Relaxed point defects in Ti4C3 (C2/m)

Each is one defect in a periodic cell, named by the atoms that it adds and removes. Nearby atoms may have rearranged, and its site needn't be the most stable one. Unless it was free, the lattice is the bulk crystal's, which may come from another functional.

One Ti vacancy (C27Ti35), relaxed in r2SCAN:
62
Lattice="0 -9.2782 0 8.7688 0 4.6801 -8.0119 4.6391 4.6517" pbc="T T T"
C 0.008 -6.209 0.025
C 0.008 -3.065 0.025
C 2.292 -6.193 1.267
C 2.292 -3.08 1.267
Ti 0.368 -6.181 2.17
Ti 0.368 -3.092 2.17
Ti 2.759 -7.756 2.535
Ti -2.791 -6.17 2.526
Ti 2.815 -4.637 2.537
Ti -2.791 -3.103 2.526
Ti 2.759 -1.518 2.535
Ti -2.811 0.003 2.542
C 0.857 -7.705 3.426
C -4.728 -6.177 3.415
C 0.899 -4.637 3.438
C -4.728 -3.096 3.415
C 0.857 -1.568 3.427
C -4.718 0.002 3.417
Ti -0.921 -4.637 4.541
Ti 4.685 -6.19 4.56
Ti -6.524 -3.133 4.582
Ti 4.685 -3.084 4.56
Ti -0.893 -1.555 4.555
Ti -6.51 0.002 4.55
Ti 4.684 0.002 4.583
Ti -0.893 1.559 4.555
Ti -6.524 3.138 4.582
Ti 7.279 -7.736 4.747
C -2.413 -6.184 4.665
Ti -3.904 -4.637 4.734
C 3.204 -4.637 4.658
C -2.413 -3.09 4.665
C 3.187 -1.542 4.679
Ti 7.279 -1.537 4.747
C -2.385 0.002 4.655
Ti 1.634 0.002 4.717
C 3.187 1.546 4.679
Ti 1.695 -6.167 4.805
Ti 7.274 -4.637 4.792
Ti 1.695 -3.106 4.805
Ti -3.917 -1.549 4.771
Ti -3.917 1.554 4.771
C -5.638 -4.637 5.891
C 5.479 -4.637 5.915
C -0.111 -3.082 5.912
C 5.522 -1.54 5.936
C -0.102 0.002 5.893
C 5.521 1.545 5.936
C -0.111 3.086 5.912
Ti 3.531 -4.637 6.805
Ti -2.048 -3.078 6.794
Ti 3.532 -1.551 6.815
Ti -2.052 0.002 6.801
Ti 3.532 1.555 6.815
Ti -2.048 3.082 6.793
Ti 0.391 -4.637 7.151
Ti 0.406 -1.532 7.193
Ti 0.406 1.536 7.193
C -1.555 -4.637 8.052
C -1.529 -1.542 8.077
C -1.529 1.546 8.077
C 0.756 -4.637 9.299

One C vacancy (C26Ti36), relaxed in r2SCAN:
62
Lattice="0 -9.2782 0 8.7688 0 4.6801 -8.0119 4.6391 4.6517" pbc="T T T"
C 0 -6.235 0
C 0 -3.044 0
C 2.302 -6.195 1.243
C 2.302 -3.083 1.243
C 2.182 0 1.194
Ti 0.363 -6.191 2.125
Ti 0.363 -3.087 2.125
Ti 0.349 0 2.182
Ti 2.82 -7.752 2.525
Ti -2.787 -6.178 2.523
Ti 2.81 -4.639 2.521
Ti -2.787 -3.1 2.523
Ti 2.82 -1.526 2.525
Ti -2.779 0 2.51
C -4.707 -6.195 3.417
C 0.874 -4.639 3.408
C -4.707 -3.084 3.417
C 0.87 -1.537 3.421
C -4.707 0 3.411
C 0.87 1.537 3.421
Ti -0.923 -4.639 4.54
Ti -6.453 -3.071 4.529
Ti -6.507 0 4.536
Ti 4.673 0 4.548
Ti -6.453 3.071 4.529
Ti 4.66 -6.184 4.555
Ti 4.66 -3.094 4.555
Ti -0.913 -1.549 4.565
Ti -0.913 1.549 4.565
C 3.156 -4.639 4.674
C -2.414 -3.094 4.666
C 3.171 -1.545 4.666
C -2.4 0 4.658
C 3.171 1.545 4.666
C -2.414 3.094 4.666
Ti 7.21 -7.71 4.803
Ti 1.67 -6.188 4.767
Ti -3.916 -4.639 4.784
Ti 7.264 -4.639 4.796
Ti 1.67 -3.09 4.767
Ti 7.21 -1.568 4.803
Ti -3.903 -1.545 4.776
Ti 1.68 0 4.791
Ti -3.903 1.545 4.776
C 5.464 -4.639 5.921
C -0.113 -3.102 5.91
C 5.464 -1.556 5.915
C -0.117 0 5.924
C 5.464 1.556 5.915
C -0.113 3.102 5.91
Ti 3.536 -4.639 6.822
Ti -2.063 -3.113 6.806
Ti 3.544 -1.539 6.809
Ti -2.053 0 6.811
Ti 3.544 1.539 6.809
Ti -2.063 3.113 6.806
Ti 0.408 -4.639 7.15
Ti 0.394 -1.552 7.207
Ti 0.394 1.552 7.207
C -1.425 -4.639 8.138
C -1.545 -1.556 8.089
C -1.545 1.556 8.089
